Relaxed structures: P-421m AgYTe2(100) on F-43m InP(110)

3 cells of AgYTe2(100) on 4 of InP(110), with [01-1] along [1-10]; the film is strained by +3.7% and −4.6% in the plane and +0.7% along its normal. The learned potential PET-MAD placed the film on the substrate, for up to three pairs of terminations. DFT then relaxed up to 6 Å on each side of the interface, with the rest of the substrate held and the rest of the film rigid, and the same atoms of each slab alone.

The strained slab of P-421m AgYTe2(100) alone (21 Ag, 42 Te and 21 Y atoms), relaxed in r2SCAN+rVV10:
84
Lattice="8.3241 0 0 0 11.772 0 0 0 38.4" pbc="T T F"
Te 1.84 3.205 6.742
Te 7.389 7.128 6.741
Te 4.614 11.053 6.741
Y 2.404 0.691 8.318
Y 7.954 4.614 8.318
Y 5.179 8.539 8.317
Ag 3.374 3.853 8.86
Ag 0.598 7.778 8.861
Ag 6.147 11.702 8.861
Te 8.039 1.758 9.739
Te 5.265 5.682 9.739
Te 2.49 9.606 9.739
Te 3.94 1.615 10.663
Te 1.166 5.539 10.663
Te 6.715 9.463 10.663
Y 6.548 0.449 12.047
Ag 1.476 1.573 12.044
Y 3.773 4.373 12.047
Ag 7.025 5.497 12.045
Y 0.998 8.297 12.047
Ag 4.251 9.422 12.045
Te 6.207 3.2 13.459
Te 3.433 7.123 13.459
Te 0.658 11.048 13.459
Te 1.842 3.471 14.186
Te 7.392 7.395 14.186
Te 4.617 11.319 14.186
Y 2.091 0.773 15.62
Ag 4.313 3.518 15.613
Y 7.64 4.697 15.62
Ag 1.538 7.442 15.613
Y 4.866 8.621 15.62
Ag 7.088 11.366 15.613
Te 7.958 1.903 17.044
Te 5.183 5.827 17.044
Te 2.408 9.751 17.044
Te 3.995 1.634 17.776
Te 1.221 5.558 17.776
Te 6.77 9.482 17.776
Y 6.524 0.405 19.207
Ag 1.529 1.585 19.203
Y 3.749 4.329 19.207
Ag 7.078 5.509 19.203
Y 0.974 8.253 19.207
Ag 4.304 9.433 19.203
Te 6.207 3.2 20.632
Te 3.433 7.123 20.632
Te 0.658 11.048 20.632
Te 1.842 3.471 21.359
Te 7.392 7.395 21.359
Te 4.617 11.319 21.359
Y 2.091 0.773 22.793
Ag 4.313 3.518 22.786
Y 7.64 4.697 22.793
Ag 1.538 7.442 22.786
Y 4.866 8.621 22.793
Ag 7.088 11.366 22.786
Te 7.958 1.903 24.217
Te 5.183 5.827 24.217
Te 2.408 9.751 24.217
Te 3.995 1.634 24.948
Te 1.221 5.558 24.948
Te 6.77 9.482 24.948
Ag 1.559 1.629 26.345
Ag 7.108 5.553 26.345
Ag 4.333 9.477 26.345
Y 6.458 0.399 26.362
Y 3.683 4.323 26.362
Y 0.909 8.247 26.362
Te 6.229 3.248 27.739
Te 3.454 7.172 27.739
Te 0.679 11.096 27.739
Te 1.96 3.33 28.652
Te 7.509 7.254 28.652
Te 4.734 11.179 28.652
Ag 7.102 0.55 29.542
Ag 4.327 4.474 29.542
Ag 1.553 8.398 29.542
Y 2.082 0.454 30.073
Y 7.631 4.378 30.073
Y 4.857 8.302 30.073
Te 8.233 1.834 31.631
Te 5.458 5.758 31.631
Te 2.684 9.682 31.631
